Relaxed structures from a DFT study of these cases:
- a 2-atom Sb cluster on monolayer WSe2
- a single Sb adatom on monolayer WSe2
- a 3-atom Sb cluster on monolayer WSe2
- a 4-atom Sb cluster on monolayer WSe2
- a 5-atom Sb cluster on monolayer WSe2
- a 6-atom Sb cluster on monolayer WSe2

They can include metastable forms and reference structures, such as a clean host or a free molecule. Learned potentials proposed many of the starting structures, and made any amorphous part.

A slab (Sb5Se32W16, net moment 1 μB), relaxed in rev-vdW-DF2:
53
Lattice="13.2181 0 0 6.609 11.4472 0 0 0 21.8338" pbc="T T F"
Se 1.651 0.951 1.991
Se 4.95 0.956 1.978
Se 8.267 0.951 1.976
Se 11.569 0.954 1.993
Se 3.302 3.818 1.985
Se 6.604 3.821 1.979
Se 9.919 3.819 1.984
Se 13.216 3.819 1.992
Se 4.958 6.68 1.992
Se 8.264 6.678 1.995
Se 11.568 6.676 1.993
Se 14.867 6.677 1.993
Se 6.612 9.537 1.999
Se 9.914 9.536 1.994
Se 13.218 9.533 1.984
Se 16.524 9.536 1.993
W 0.001 0 3.677
W 3.308 0.004 3.669
W 6.606 0.007 3.652
W 9.913 0 3.669
W 1.654 2.861 3.667
W 4.955 2.863 3.663
W 8.255 2.861 3.652
W 11.566 2.862 3.673
W 3.306 5.722 3.669
W 6.608 5.719 3.671
W 9.916 5.723 3.674
W 13.217 5.724 3.679
W 4.957 8.585 3.678
W 8.265 8.583 3.679
W 11.568 8.584 3.674
W 14.87 8.585 3.673
Se 4.962 0.958 5.347
Se 8.254 0.958 5.341
Se 6.608 3.809 5.347
Se 9.9 3.809 5.34
Se 13.218 9.555 5.339
Se 1.656 0.956 5.354
Se 11.562 0.954 5.357
Se 3.306 3.814 5.351
Se 13.223 3.812 5.355
Se 4.957 6.673 5.356
Se 8.26 6.672 5.357
Se 11.565 6.678 5.367
Se 14.875 6.675 5.357
Se 6.609 9.539 5.36
Se 9.918 9.544 5.355
Se 16.521 9.543 5.357
Sb 11.048 4.4 8.647
Sb 13.262 8.349 8.663
Sb 13.504 5.608 8.911
Sb 9.251 6.411 8.874
Sb 10.615 8.852 8.851

A slab (Sb5Se32W16, net moment 1 μB), relaxed in PBEsol:
53
Lattice="13.0828 0 0 6.5414 11.33 0 0 0 21.6103" pbc="T T F"
Se 1.636 0.941 1.959
Se 4.906 0.945 1.964
Se 8.176 0.945 1.964
Se 11.447 0.941 1.959
Se 3.273 3.773 1.955
Se 6.541 3.782 1.967
Se 9.81 3.773 1.955
Se 13.083 3.776 1.954
Se 4.911 6.61 1.962
Se 8.172 6.611 1.962
Se 11.449 6.611 1.953
Se 14.717 6.611 1.953
Se 6.541 9.439 1.96
Se 9.81 9.442 1.963
Se 13.083 9.443 1.961
Se 16.355 9.442 1.963
W 0 -0.001 3.63
W 3.27 0 3.636
W 6.541 0 3.636
W 9.813 0 3.635
W 1.635 2.833 3.628
W 4.905 2.835 3.636
W 8.178 2.835 3.636
W 11.448 2.833 3.627
W 6.541 5.67 3.644
W 9.817 5.663 3.622
W 13.083 5.665 3.626
W 16.348 5.663 3.622
W 4.907 8.497 3.637
W 8.175 8.497 3.638
W 11.447 8.495 3.632
W 14.718 8.495 3.632
Se 1.633 0.947 5.305
Se 4.906 0.946 5.308
Se 8.177 0.946 5.308
Se 11.45 0.947 5.305
Se 3.266 3.779 5.303
Se 6.542 3.777 5.314
Se 9.817 3.779 5.303
Se 13.083 3.778 5.299
Se 4.899 6.611 5.31
Se 8.184 6.611 5.31
Se 11.448 6.606 5.301
Se 14.717 6.606 5.301
Se 6.541 9.435 5.313
Se 9.814 9.441 5.31
Se 13.083 9.438 5.306
Se 16.351 9.441 5.31
Sb 6.543 7.234 8.161
Sb 6.536 11.301 8.605
Sb 8.431 9.193 8.965
Sb 17.736 9.185 8.978
Sb 6.547 9.869 11.028

A slab (Sb5Se32W16, net moment 1 μB), relaxed in rev-vdW-DF2:
53
Lattice="13.2181 0 0 6.609 11.4472 0 0 0 21.8338" pbc="T T F"
Se 1.655 0.953 1.988
Se 4.958 0.955 1.994
Se 8.259 0.956 1.995
Se 11.564 0.953 1.988
Se 3.306 3.812 1.986
Se 6.609 3.817 1.995
Se 9.912 3.811 1.986
Se 13.218 3.815 1.987
Se 4.958 6.679 1.988
Se 8.26 6.679 1.988
Se 11.568 6.679 1.984
Se 14.868 6.678 1.984
Se 6.609 9.535 1.986
Se 9.913 9.54 1.991
Se 13.218 9.541 1.992
Se 16.524 9.539 1.99
W 0 0 3.665
W 3.305 0 3.673
W 6.609 0 3.676
W 9.913 0 3.672
W 1.652 2.862 3.667
W 4.956 2.864 3.675
W 8.262 2.864 3.676
W 11.566 2.862 3.668
W 6.609 5.728 3.676
W 9.919 5.721 3.66
W 13.218 5.724 3.667
W 16.517 5.721 3.661
W 4.957 8.585 3.673
W 8.261 8.585 3.672
W 11.566 8.583 3.671
W 14.87 8.583 3.67
Se 11.567 0.954 5.35
Se 13.218 3.816 5.349
Se 11.566 6.675 5.35
Se 14.87 6.675 5.35
Se 1.65 0.955 5.35
Se 4.956 0.955 5.356
Se 8.263 0.954 5.356
Se 3.301 3.818 5.352
Se 6.609 3.82 5.359
Se 9.917 3.819 5.352
Se 4.95 6.677 5.35
Se 8.268 6.677 5.35
Se 6.609 9.538 5.351
Se 9.915 9.538 5.354
Se 13.219 9.536 5.354
Se 16.52 9.538 5.354
Sb 6.604 7.338 8.335
Sb 13.212 0.022 8.741
Sb 8.511 9.333 9.101
Sb 17.916 9.332 9.106
Sb 6.607 10.024 11.181

A slab (Sb6Se32W16), relaxed in r2SCAN+rVV10:
54
Lattice="13.1976 0 0 6.5988 11.4295 0 0 0 21.8" pbc="T T F"
Se 1.646 0.955 1.997
Se 4.949 0.951 1.996
Se 8.251 0.956 2.006
Se 11.547 0.953 2.004
Se 3.301 3.809 2.003
Se 6.601 3.807 2.001
Se 9.9 3.81 2.001
Se 13.199 3.811 2.004
Se 4.947 6.669 2
Se 8.249 6.665 1.995
Se 11.551 6.668 2.002
Se 14.848 6.667 2.005
Se 6.595 9.526 1.997
Se 9.898 9.522 1.994
Se 13.201 9.523 2.001
Se 16.496 9.528 2.005
W 9.9 0.001 3.671
W 1.65 2.855 3.666
W 4.949 2.852 3.662
W 8.252 2.861 3.669
W 11.548 2.857 3.667
W 3.301 5.715 3.667
W 6.597 5.717 3.66
W 9.898 5.717 3.662
W 13.197 5.715 3.668
W 8.243 8.57 3.656
W 11.547 8.573 3.664
W 14.849 8.571 3.668
W 18.145 8.573 3.666
W 6.599 11.427 3.663
W 9.891 11.426 3.658
W 13.194 11.428 3.661
Se 4.945 0.943 5.321
Se 1.65 0.951 5.332
Se 8.246 0.954 5.331
Se 11.553 0.952 5.333
Se 3.302 3.808 5.331
Se 6.597 3.815 5.324
Se 9.904 3.817 5.329
Se 13.199 3.809 5.332
Se 4.951 6.668 5.331
Se 8.247 6.67 5.326
Se 11.546 6.67 5.332
Se 14.849 6.666 5.332
Se 6.6 9.524 5.329
Se 9.892 9.524 5.319
Se 13.198 9.525 5.331
Se 16.498 9.524 5.335
Sb 5.41 2.33 8.424
Sb 9.15 1.819 8.594
Sb 11.141 10.114 8.667
Sb 7.751 4.011 9.121
Sb 3.052 0.784 9.308
Sb 6.794 0.35 9.581

A slab (Sb6Se32W16), relaxed in r2SCAN+rVV10:
54
Lattice="13.1976 0 0 6.5988 11.4295 0 0 0 21.8" pbc="T T F"
Se 1.653 0.953 1.999
Se 4.951 0.954 2.005
Se 8.251 0.952 2.007
Se 11.547 0.951 1.998
Se 3.301 3.809 2.003
Se 6.599 3.808 2.006
Se 9.894 3.81 1.998
Se 13.199 3.811 1.994
Se 4.949 6.667 2.004
Se 8.247 6.667 1.999
Se 11.546 6.67 1.995
Se 14.85 6.668 1.997
Se 6.599 9.523 2.001
Se 9.897 9.526 2.001
Se 13.196 9.527 2.001
Se 16.498 9.525 2.002
W 0.001 0.001 3.661
W 3.299 0 3.665
W 6.599 -0.001 3.67
W 4.948 2.856 3.67
W 8.249 2.857 3.67
W 11.546 2.861 3.657
W 14.845 2.857 3.663
W 6.597 5.713 3.667
W 9.9 5.713 3.66
W 13.195 5.719 3.656
W 16.494 5.714 3.666
W 4.948 8.571 3.669
W 8.249 8.569 3.664
W 11.546 8.572 3.663
W 14.843 8.57 3.661
W 16.498 11.426 3.668
Se 1.651 0.953 5.331
Se 4.949 0.952 5.333
Se 8.251 0.952 5.336
Se 11.556 0.957 5.32
Se 3.296 3.81 5.333
Se 6.6 3.811 5.335
Se 9.902 3.812 5.331
Se 13.195 3.815 5.317
Se 4.948 6.665 5.333
Se 8.252 6.665 5.325
Se 11.548 6.668 5.327
Se 14.844 6.667 5.327
Se 6.603 9.528 5.327
Se 9.898 9.524 5.33
Se 13.196 9.522 5.329
Se 16.492 9.519 5.328
Sb 18.096 10.781 8.476
Sb 13.503 2.568 8.704
Sb 7.86 8.447 8.669
Sb 10.954 2.137 9.356
Sb 5.332 8.009 9.389
Sb 7.308 11.207 9.571

A slab (Sb6Se32W16), relaxed in r2SCAN+rVV10:
54
Lattice="13.1976 0 0 6.5988 11.4295 0 0 0 21.8" pbc="T T F"
Se 11.548 0.949 1.993
Se 1.652 0.953 2.001
Se 4.948 0.95 2.004
Se 8.245 0.953 1.999
Se 3.3 3.812 2.003
Se 6.596 3.808 1.998
Se 9.899 3.808 1.991
Se 13.203 3.81 1.994
Se 4.947 6.671 2.003
Se 8.249 6.665 1.994
Se 11.551 6.67 1.996
Se 14.849 6.668 2
Se 6.596 9.523 2
Se 9.896 9.524 2.002
Se 13.196 9.525 2.003
Se 16.495 9.525 1.999
W 3.298 -0.001 3.669
W 6.599 0.001 3.669
W 9.898 0.003 3.662
W 13.198 0.003 3.663
W 1.65 2.859 3.667
W 4.948 2.857 3.667
W 8.249 2.859 3.663
W 11.554 2.856 3.654
W 6.602 5.714 3.66
W 9.905 5.712 3.658
W 13.197 5.713 3.662
W 16.496 5.717 3.669
W 8.247 8.567 3.664
W 11.546 8.57 3.667
W 14.847 8.573 3.666
W 18.143 8.577 3.67
Se 1.648 0.954 5.332
Se 4.949 0.952 5.335
Se 8.251 0.956 5.334
Se 11.548 0.956 5.33
Se 3.299 3.81 5.335
Se 6.598 3.81 5.331
Se 9.906 3.807 5.318
Se 13.195 3.81 5.331
Se 4.951 6.669 5.332
Se 8.252 6.657 5.323
Se 11.549 6.664 5.332
Se 14.842 6.666 5.333
Se 6.599 9.529 5.329
Se 9.894 9.521 5.336
Se 13.196 9.523 5.334
Se 16.491 9.532 5.331
Sb 7.747 7.997 8.45
Sb 8.617 4.335 8.627
Sb 17.196 7.477 8.579
Sb 18.602 9.654 9.185
Sb 10.101 6.435 9.312
Sb 6.354 5.986 9.553

A slab (Sb6Se32W16), relaxed in r2SCAN+rVV10:
54
Lattice="13.1976 0 0 6.5988 11.4295 0 0 0 21.8" pbc="T T F"
Se 1.653 0.952 1.998
Se 4.951 0.952 2.006
Se 8.251 0.951 2.007
Se 11.547 0.952 1.995
Se 3.302 3.808 2.001
Se 6.599 3.807 2.005
Se 9.892 3.81 1.994
Se 13.199 3.811 1.991
Se 4.95 6.665 2
Se 8.246 6.668 2
Se 11.545 6.671 1.994
Se 14.85 6.668 1.994
Se 6.598 9.524 2.003
Se 9.895 9.525 2.003
Se 13.196 9.527 2
Se 16.498 9.524 2
W 3.299 0 3.668
W 13.199 0.006 3.66
W 1.65 2.856 3.662
W 4.949 2.857 3.671
W 8.251 2.857 3.669
W 11.545 2.864 3.655
W 3.298 5.714 3.664
W 6.598 5.713 3.667
W 9.9 5.715 3.659
W 13.196 5.72 3.655
W 4.948 8.568 3.667
W 8.248 8.571 3.669
W 11.547 8.572 3.665
W 14.844 8.57 3.661
W 13.199 11.428 3.67
W 16.502 11.427 3.668
Se 1.65 0.954 5.335
Se 4.949 0.951 5.335
Se 8.253 0.951 5.338
Se 11.554 0.962 5.323
Se 3.295 3.81 5.333
Se 6.6 3.81 5.335
Se 9.901 3.813 5.331
Se 13.194 3.814 5.313
Se 4.948 6.662 5.334
Se 8.252 6.663 5.33
Se 11.548 6.666 5.328
Se 14.844 6.666 5.328
Se 6.598 9.53 5.326
Se 9.898 9.523 5.335
Se 13.197 9.521 5.332
Se 16.492 9.517 5.328
Sb 17.624 10.983 8.459
Sb 7.355 8.611 8.557
Sb 13.085 2.755 8.677
Sb 10.545 2.339 9.334
Sb 4.832 8.201 9.337
Sb 6.866 11.365 9.508

A slab (Sb6Se32W16), relaxed in r2SCAN+rVV10:
54
Lattice="13.1976 0 0 6.5988 11.4295 0 0 0 21.8" pbc="T T F"
Se 1.649 0.952 1.997
Se 4.95 0.954 1.998
Se 8.249 0.955 2.001
Se 11.547 0.954 1.998
Se 3.298 3.808 2.002
Se 6.6 3.81 2.003
Se 9.898 3.81 2.004
Se 13.198 3.809 2.003
Se 4.95 6.666 1.999
Se 8.249 6.666 2.004
Se 11.546 6.667 2
Se 14.848 6.668 1.994
Se 6.599 9.522 1.999
Se 9.898 9.523 1.999
Se 13.195 9.526 1.996
Se 16.499 9.526 1.997
W -0.001 -0.001 3.661
W 3.3 0 3.662
W 6.599 0 3.663
W 9.898 0 3.664
W 1.649 2.852 3.667
W 4.951 2.856 3.666
W 8.248 2.857 3.669
W 11.547 2.855 3.667
W 6.598 5.714 3.668
W 9.899 5.714 3.668
W 13.199 5.719 3.662
W 16.496 5.718 3.662
W 4.948 8.571 3.664
W 8.249 8.572 3.666
W 11.548 8.572 3.664
W 14.847 8.575 3.657
Se 1.649 0.945 5.326
Se 8.248 0.95 5.33
Se 11.548 0.95 5.33
Se 4.95 0.95 5.33
Se 3.299 3.811 5.328
Se 6.597 3.809 5.335
Se 9.899 3.809 5.335
Se 13.198 3.812 5.329
Se 4.947 6.668 5.33
Se 8.248 6.668 5.332
Se 11.55 6.669 5.331
Se 14.848 6.675 5.323
Se 6.597 9.525 5.33
Se 9.899 9.527 5.331
Se 13.199 9.524 5.327
Se 16.495 9.523 5.329
Sb 3.051 2.323 8.743
Sb 3.13 5.219 8.748
Sb 13.475 5.288 8.75
Sb 13.396 2.393 8.751
Sb 1.631 2.363 11.236
Sb 14.903 5.244 11.237

A slab (Sb6Se32W16), relaxed in r2SCAN+rVV10:
54
Lattice="13.1976 0 0 6.5988 11.4295 0 0 0 21.8" pbc="T T F"
Se 1.647 0.954 1.996
Se 4.952 0.954 1.996
Se 8.25 0.953 2
Se 11.547 0.953 2
Se 3.3 3.811 2
Se 6.6 3.812 2
Se 9.899 3.812 2.002
Se 13.197 3.812 2
Se 4.951 6.667 2.003
Se 8.248 6.665 2.006
Se 11.549 6.666 2.006
Se 14.847 6.667 2.003
Se 6.6 9.524 2.001
Se 9.899 9.518 1.998
Se 13.197 9.525 2.001
Se 16.497 9.526 2.001
W 6.599 0 3.664
W 9.897 0 3.666
W 13.196 0 3.663
W 4.95 2.857 3.663
W 8.248 2.856 3.664
W 11.547 2.856 3.663
W 14.844 2.857 3.662
W 3.299 5.715 3.665
W 6.597 5.712 3.669
W 9.898 5.714 3.669
W 13.198 5.713 3.669
W 8.247 8.572 3.667
W 11.548 8.572 3.667
W 14.846 8.574 3.664
W 18.146 8.574 3.664
W 9.897 11.427 3.654
Se 1.655 0.95 5.319
Se 4.944 0.95 5.32
Se 8.248 0.953 5.33
Se 11.549 0.954 5.33
Se 3.3 3.809 5.326
Se 6.6 3.805 5.331
Se 9.899 3.808 5.33
Se 13.197 3.805 5.33
Se 4.947 6.671 5.329
Se 8.248 6.667 5.333
Se 11.549 6.667 5.333
Se 14.85 6.671 5.33
Se 6.599 9.527 5.33
Se 9.898 9.528 5.328
Se 13.198 9.527 5.33
Se 16.497 9.526 5.329
Sb 4.747 4.725 8.693
Sb 15.039 4.707 8.688
Sb 1.856 1.861 8.918
Sb 4.765 1.88 8.921
Sb 4.737 3.499 11.285
Sb 15.051 3.484 11.281

A slab (Sb6Se32W16), relaxed in PBEsol:
54
Lattice="13.0828 0 0 6.5414 11.33 0 0 0 21.6103" pbc="T T F"
Se 1.636 0.944 1.958
Se 4.905 0.945 1.962
Se 8.175 0.946 1.959
Se 11.448 0.94 1.954
Se 3.274 3.781 1.962
Se 6.54 3.778 1.96
Se 9.813 3.776 1.952
Se 13.087 3.776 1.952
Se 4.906 6.615 1.972
Se 8.178 6.606 1.957
Se 11.449 6.611 1.953
Se 14.721 6.61 1.959
Se 6.536 9.437 1.965
Se 9.808 9.44 1.962
Se 13.082 9.442 1.961
Se 16.355 9.44 1.962
W 0.001 0.002 3.63
W 3.268 0 3.633
W 6.541 0.001 3.633
W 9.811 0.003 3.629
W 1.637 2.833 3.63
W 4.906 2.833 3.635
W 8.177 2.835 3.632
W 11.453 2.831 3.622
W 6.55 5.662 3.632
W 9.82 5.662 3.627
W 13.081 5.662 3.625
W 16.349 5.667 3.639
W 8.174 8.49 3.633
W 11.446 8.495 3.632
W 14.717 8.498 3.633
W 17.983 8.505 3.647
Se 1.635 0.947 5.306
Se 4.905 0.942 5.306
Se 8.178 0.947 5.306
Se 11.448 0.947 5.303
Se 3.269 3.774 5.31
Se 6.543 3.774 5.312
Se 9.818 3.776 5.297
Se 13.083 3.776 5.301
Se 4.905 6.609 5.309
Se 8.185 6.6 5.306
Se 11.452 6.607 5.307
Se 14.71 6.608 5.308
Se 6.547 9.448 5.313
Se 9.809 9.439 5.307
Se 13.08 9.441 5.306
Se 16.343 9.452 5.313
Sb 17.008 7.106 8.278
Sb 7.599 7.926 8.277
Sb 8.738 4.346 8.513
Sb 18.204 9.384 8.943
Sb 9.997 6.549 9.278
Sb 6.344 5.825 9.364

A slab (Sb6Se32W16), relaxed in rev-vdW-DF2:
54
Lattice="13.2181 0 0 6.609 11.4472 0 0 0 21.8338" pbc="T T F"
Se 1.655 0.955 1.989
Se 4.956 0.954 1.994
Se 8.259 0.954 1.99
Se 11.566 0.951 1.983
Se 3.307 3.819 1.994
Se 6.606 3.813 1.988
Se 9.915 3.814 1.982
Se 13.223 3.816 1.984
Se 4.954 6.681 1.995
Se 8.265 6.674 1.983
Se 11.569 6.68 1.985
Se 14.872 6.678 1.991
Se 6.605 9.537 1.99
Se 9.913 9.539 1.992
Se 13.217 9.54 1.993
Se 16.52 9.539 1.989
W 3.302 0.001 3.673
W 6.609 0.001 3.674
W 9.913 0.003 3.668
W 13.218 0.003 3.666
W 1.653 2.863 3.672
W 4.956 2.862 3.675
W 8.261 2.864 3.669
W 11.572 2.86 3.66
W 6.615 5.721 3.663
W 9.921 5.721 3.664
W 13.216 5.721 3.667
W 16.52 5.725 3.677
W 8.259 8.579 3.667
W 11.564 8.583 3.672
W 14.869 8.586 3.672
W 18.169 8.591 3.677
Se 9.921 3.813 5.339
Se 8.265 6.668 5.344
Se 1.65 0.955 5.354
Se 4.956 0.952 5.356
Se 8.263 0.957 5.355
Se 11.568 0.957 5.35
Se 3.304 3.815 5.359
Se 6.61 3.817 5.356
Se 13.216 3.814 5.352
Se 4.961 6.678 5.352
Se 11.568 6.676 5.355
Se 14.864 6.676 5.355
Se 6.611 9.545 5.351
Se 9.909 9.536 5.354
Se 13.217 9.538 5.356
Se 16.515 9.547 5.354
Sb 7.7 8.032 8.389
Sb 17.186 7.332 8.499
Sb 8.794 4.408 8.629
Sb 18.467 9.601 9.088
Sb 10.155 6.602 9.3
Sb 6.406 5.953 9.535

A slab (Sb6Se32W16), relaxed in PBEsol:
54
Lattice="13.0828 0 0 6.5414 11.33 0 0 0 21.6103" pbc="T T F"
Se 1.635 0.947 1.961
Se 4.905 0.947 1.958
Se 8.177 0.947 1.958
Se 11.448 0.947 1.958
Se 3.268 3.775 1.968
Se 6.54 3.776 1.963
Se 9.814 3.776 1.963
Se 13.085 3.775 1.968
Se 4.905 6.607 1.959
Se 8.177 6.606 1.961
Se 11.448 6.607 1.959
Se 14.718 6.608 1.956
Se 6.542 9.441 1.957
Se 9.812 9.441 1.958
Se 13.081 9.443 1.954
Se 16.355 9.443 1.954
W -0.001 -0.001 3.63
W 3.272 -0.001 3.63
W 6.541 0.001 3.629
W 9.812 0.001 3.628
W 1.635 2.828 3.643
W 4.907 2.831 3.637
W 8.177 2.832 3.634
W 11.446 2.831 3.637
W 6.54 5.665 3.635
W 9.813 5.665 3.635
W 13.085 5.669 3.634
W 16.352 5.669 3.634
W 4.905 8.497 3.629
W 8.177 8.497 3.63
W 11.448 8.497 3.63
W 14.718 8.5 3.625
Se 1.635 0.934 5.306
Se 4.907 0.941 5.307
Se 8.177 0.942 5.303
Se 11.447 0.941 5.307
Se 3.273 3.779 5.312
Se 6.542 3.777 5.309
Se 9.811 3.776 5.309
Se 13.081 3.779 5.312
Se 4.904 6.611 5.308
Se 8.177 6.61 5.306
Se 11.45 6.611 5.308
Se 14.718 6.619 5.304
Se 6.54 9.44 5.302
Se 9.813 9.44 5.303
Se 13.084 9.443 5.301
Se 16.352 9.443 5.3
Sb 3.032 2.273 8.635
Sb 13.269 2.334 8.642
Sb 3.101 5.155 8.636
Sb 13.339 5.216 8.636
Sb 1.615 2.314 11.131
Sb 14.76 5.181 11.127

A slab (Sb6Se32W16), relaxed in rev-vdW-DF2:
54
Lattice="13.2181 0 0 6.609 11.4472 0 0 0 21.8338" pbc="T T F"
Se 1.652 0.955 1.987
Se 4.957 0.956 1.987
Se 8.262 0.957 1.99
Se 11.565 0.956 1.988
Se 3.303 3.815 1.994
Se 6.61 3.816 1.993
Se 9.913 3.816 1.994
Se 13.219 3.814 1.994
Se 4.957 6.675 1.989
Se 8.262 6.676 1.993
Se 11.565 6.676 1.989
Se 14.871 6.677 1.983
Se 6.61 9.537 1.988
Se 9.913 9.537 1.989
Se 13.215 9.541 1.985
Se 16.525 9.542 1.985
W 3.306 -0.001 3.667
W 6.609 0 3.668
W 9.914 0.001 3.669
W 1.652 2.857 3.676
W 4.959 2.86 3.672
W 8.261 2.862 3.675
W 11.564 2.86 3.673
W 6.608 5.723 3.673
W 9.915 5.723 3.674
W 13.22 5.728 3.669
W 16.521 5.728 3.669
W 4.956 8.585 3.668
W 8.261 8.585 3.672
W 11.567 8.585 3.669
W 14.87 8.588 3.662
W 6.607 11.446 3.667
Se 1.652 0.944 5.348
Se 14.87 6.687 5.347
Se 13.22 9.539 5.349
Se 16.521 9.539 5.348
Se 4.957 0.951 5.352
Se 8.261 0.952 5.352
Se 11.566 0.951 5.353
Se 3.305 3.817 5.351
Se 6.608 3.816 5.357
Se 9.915 3.816 5.358
Se 13.217 3.819 5.351
Se 4.955 6.679 5.353
Se 8.261 6.678 5.355
Se 11.568 6.679 5.353
Se 6.607 9.539 5.351
Se 9.915 9.54 5.351
Sb 3.069 2.286 8.748
Sb 13.409 2.349 8.754
Sb 3.138 5.204 8.752
Sb 13.478 5.267 8.751
Sb 1.634 2.326 11.263
Sb 14.916 5.227 11.263
